Relaxed point defects in Ti9SnO20 (C2/m)

Each is one defect in a periodic cell, named by the atoms that it adds and removes. Nearby atoms may have rearranged, and its site needn't be the most stable one. Unless it was free, the lattice is the bulk crystal's, which may come from another functional.

W in place of one Ti atom (O60Sn3Ti26W, charge +2), loosely relaxed in HSE06:
90
Lattice="0.5487 -6.5214 -7.1676 -6.2471 3.2607 -7.1813 7.3444 3.2607 -7.1539" pbc="T T T"
O 2.354 -0.001 -19.713
Sn 1.354 0.001 -17.933
O 2.764 -1.288 -17.145
O 2.765 1.286 -17.139
O 0.759 3.253 -16.817
W 4.096 0.002 -16.463
O 0.389 -0.002 -16.135
O -1.5 -1.987 -15.772
O 5.237 -1.287 -15.79
Ti -1.526 -0.006 -15.747
Ti -0.18 3.224 -15.013
O 3.047 -0.003 -14.784
O 1.102 -1.996 -14.334
Ti 1.048 0.003 -14.312
O 1.104 1.994 -14.338
O 1.087 4.52 -14.338
O 5.961 -3.269 -13.934
O -0.81 0.002 -13.944
Ti 2.429 -3.253 -13.667
Ti 2.415 3.262 -13.629
O -1.188 -3.256 -13.317
O 5.61 -0.002 -13.344
O -1.184 3.253 -13.335
Ti -3.088 -3.268 -13.039
O 3.681 -1.997 -12.907
O -3.1 -1.269 -12.906
Ti 3.75 0.003 -12.896
O -3.105 1.263 -12.913
O 3.683 1.994 -12.906
O 1.816 -0.002 -12.56
Ti 4.924 -3.257 -12.153
Ti -1.851 -0.001 -12.121
O 1.432 3.264 -11.855
O 1.426 -3.267 -11.846
Ti -0.424 -3.27 -11.499
O 6.236 -1.951 -11.509
O -0.561 -1.314 -11.514
O -0.552 1.31 -11.514
Ti -0.481 3.27 -11.464
O -0.561 5.213 -11.522
Ti 6.34 -0.006 -11.448
O 4.376 -0.01 -11.092
O -2.417 3.266 -11.093
O -2.442 -3.263 -11.028
Sn 0.817 -0.005 -10.759
O 4.044 -3.263 -10.412
O -2.746 0.019 -10.424
O 4.048 3.246 -10.414
Ti 2.125 3.199 -10.056
O 2.183 -5.217 -9.988
Ti 2.12 -3.263 -10.014
O 2.187 -1.313 -9.993
Ti -4.669 0.068 -10.033
O 2.193 1.299 -9.997
O -4.608 1.961 -10.005
O 0.191 -3.26 -9.637
O 0.21 3.27 -9.645
Ti -3.282 3.318 -9.379
Ti 3.494 -0.058 -9.318
O -0.176 -0.003 -8.962
O -2.111 -1.973 -8.636
O 4.75 -1.276 -8.597
O 4.746 1.243 -8.599
O -2.048 2.016 -8.602
Ti 4.715 3.127 -8.571
Ti -2.073 0.13 -8.545
O 2.824 -3.265 -8.172
O -3.973 0.018 -8.19
O 2.819 3.242 -8.181
Ti -0.72 3.287 -7.861
Ti -0.626 -3.266 -7.808
O 2.467 -0.004 -7.575
O -4.333 3.263 -7.58
O 0.543 -4.525 -7.168
O 0.547 -2.002 -7.164
Ti 0.544 0.029 -7.167
O 0.538 2.002 -7.172
Ti 7.292 3.223 -7.138
O -1.377 0.005 -6.775
Ti 1.917 -3.26 -6.427
Ti 3.174 0.016 -5.788
O -3.657 1.27 -5.744
O 3.139 1.993 -5.737
O 1.257 0.002 -5.382
Ti -2.406 -0.005 -5.005
O 0.891 -3.268 -4.684
O -1.107 -1.313 -4.352
O -1.116 1.313 -4.347
Sn 0.259 0.002 -3.591
O -0.728 0 -1.795

W in place of one Ti atom (O60Sn3Ti26W), relaxed in HSE06:
90
Lattice="0.5487 -6.5214 -7.1676 -6.2471 3.2607 -7.1813 7.3444 3.2607 -7.1539" pbc="T T T"
O 2.361 -0.017 -19.711
Sn 1.375 -0.006 -17.914
O 2.757 -1.314 -17.16
O 2.754 1.307 -17.156
O 0.752 3.254 -16.817
W 4.089 -0.004 -16.361
O 0.369 0.001 -16.124
O -1.512 -1.973 -15.769
O 5.336 -1.424 -15.796
Ti -1.551 -0.006 -15.824
Ti -0.166 3.259 -15.037
O 3.105 -0.007 -14.795
O 1.108 -1.979 -14.339
Ti 0.956 0.001 -14.281
O 1.107 1.979 -14.342
O 1.09 4.497 -14.328
O 5.965 -3.294 -13.919
O -0.828 -0.001 -13.931
Ti 2.401 -3.257 -13.641
Ti 2.393 3.267 -13.627
O -1.193 -3.256 -13.32
O 5.587 -0.005 -13.317
O -1.188 3.259 -13.33
Ti -3.098 -3.23 -12.956
O 3.681 -1.992 -12.902
O -3.113 -1.275 -12.903
O -3.118 1.272 -12.921
O 3.684 1.987 -12.905
Ti 3.748 0.006 -12.793
O 1.804 -0.001 -12.559
Ti 4.952 -3.267 -12.195
Ti -1.94 0.008 -12.147
O 1.42 -3.262 -11.859
O 1.426 3.253 -11.855
Ti -0.489 -3.242 -11.482
O 6.242 -1.957 -11.505
O -0.568 -1.304 -11.507
Ti 6.37 -0.003 -11.468
O -0.563 1.314 -11.518
Ti -0.479 3.25 -11.461
O -0.563 5.216 -11.509
O 4.373 -0.013 -11.069
O -2.421 3.269 -11.09
O -2.419 -3.261 -11.028
Sn 0.8 0.007 -10.755
O 4.042 -3.26 -10.42
O -2.76 0.04 -10.433
O 4.039 3.218 -10.419
O 2.175 -5.208 -9.983
Ti 2.069 -3.26 -10.043
O 2.173 -1.313 -9.999
Ti -4.654 0.014 -10.041
O 2.188 1.296 -9.998
O -4.603 1.962 -10.002
Ti 2.125 3.236 -10.042
O 0.19 -3.254 -9.658
O 0.203 3.268 -9.647
Ti -3.297 3.295 -9.338
Ti 3.46 -0.045 -9.243
O -0.16 0.048 -8.946
O -2.016 -1.841 -8.636
O 4.734 -1.289 -8.586
O 4.749 1.217 -8.6
O -2.043 2.042 -8.608
Ti -2.076 0.088 -8.511
Ti 4.709 3.163 -8.535
O 2.804 -3.259 -8.185
O -3.975 0.03 -8.185
O 2.818 3.229 -8.175
Ti -0.923 -3.264 -7.944
Ti -0.727 3.261 -7.852
O 2.468 0.007 -7.569
O -4.32 3.257 -7.57
Ti 0.548 -6.461 -7.182
O 0.555 -4.555 -7.157
Ti 0.534 -0.045 -7.159
O 0.537 2.024 -7.161
O 0.553 -1.967 -7.149
O -1.375 0.035 -6.758
Ti 1.777 -3.249 -6.554
Ti 3.186 -0.009 -5.746
O -3.663 1.264 -5.729
O 3.136 1.996 -5.733
O 1.261 0.021 -5.372
Ti -2.431 0.012 -4.976
O 0.88 -3.262 -4.683
O -1.104 -1.317 -4.356
O -1.119 1.305 -4.326
Sn 0.264 -0.007 -3.589
O -0.706 -0.054 -1.786

W in place of one Ti atom (O60Sn3Ti26W, charge +1, atomic moments summing to 1 μB), loosely relaxed in HSE06:
90
Lattice="0.5487 -6.5214 -7.1676 -6.2471 3.2607 -7.1813 7.3444 3.2607 -7.1539" pbc="T T T"
O 2.357 -0.005 -19.721
Sn 1.331 -0.001 -17.943
O 2.717 -1.3 -17.169
O 2.716 1.298 -17.163
O 0.755 3.263 -16.815
W 4.056 0 -16.484
O 0.374 -0.001 -16.128
O -1.5 -1.988 -15.772
O 5.34 -1.304 -15.728
Ti -1.529 -0.008 -15.745
Ti -0.184 3.25 -15.028
O 3.064 -0.002 -14.789
Ti 7.834 -3.254 -14.301
O 1.1 -1.993 -14.342
Ti 1.039 -0.001 -14.314
O 1.102 1.992 -14.344
O 1.094 4.515 -14.335
O 5.972 -3.277 -13.924
O -0.812 -0.002 -13.936
Ti 2.422 -3.257 -13.678
Ti 2.403 3.266 -13.642
O -1.185 -3.26 -13.315
O 5.613 0.004 -13.32
O -1.182 3.253 -13.335
Ti -3.092 -3.255 -13.046
O 3.68 -1.994 -12.908
O -3.1 -1.277 -12.904
Ti 3.752 0.007 -12.886
O -3.104 1.263 -12.911
O 3.689 1.995 -12.902
O 1.816 0 -12.562
Ti 4.91 -3.265 -12.151
Ti -1.886 -0.008 -12.143
O 1.429 -3.265 -11.852
O 1.429 3.255 -11.86
Ti -0.416 -3.26 -11.505
O 6.222 -1.945 -11.514
O -0.557 -1.315 -11.512
Ti 6.334 0.001 -11.454
O -0.555 1.306 -11.512
Ti -0.483 3.251 -11.468
O -0.576 5.205 -11.525
O 4.374 -0.004 -11.089
O -2.416 3.259 -11.095
O -2.432 -3.263 -11.006
Sn 0.818 -0.005 -10.76
O 4.049 -3.262 -10.411
O -2.747 -0.001 -10.421
O 4.049 3.265 -10.413
Ti 2.123 3.221 -10.064
O 2.193 -5.216 -9.985
Ti 2.118 -3.26 -10.009
O 2.192 -1.312 -9.994
Ti -4.671 0.041 -10.039
O 2.195 1.302 -9.999
O -4.601 1.957 -10.005
O 0.21 -3.257 -9.639
O 0.207 3.26 -9.647
Ti -3.275 3.289 -9.371
Ti 3.496 -0.031 -9.302
O -0.16 0.007 -8.957
O -2.009 -1.957 -8.571
O 4.748 -1.275 -8.593
O 4.747 1.257 -8.598
O -2.044 2.002 -8.605
Ti 4.719 3.206 -8.571
Ti -2.067 0.05 -8.544
O 2.821 -3.264 -8.172
O -3.972 0.004 -8.189
O 2.82 3.257 -8.184
Ti -0.741 -3.264 -7.874
Ti -0.727 3.258 -7.872
O 2.472 -0.002 -7.574
O -4.317 3.259 -7.583
O 0.556 -4.528 -7.159
O 0.563 -1.999 -7.154
Ti 0.547 -0.011 -7.163
O 0.544 2.003 -7.171
O -1.367 0.015 -6.762
Ti 1.842 -3.26 -6.468
Ti 3.179 -0.007 -5.781
O -3.658 1.271 -5.742
O 3.136 1.992 -5.741
O 1.263 0.004 -5.378
Ti -2.407 0.006 -5.011
O 0.886 -3.262 -4.685
O -1.105 -1.307 -4.347
O -1.109 1.316 -4.339
Sn 0.267 0.003 -3.586
O -0.713 -0.013 -1.792
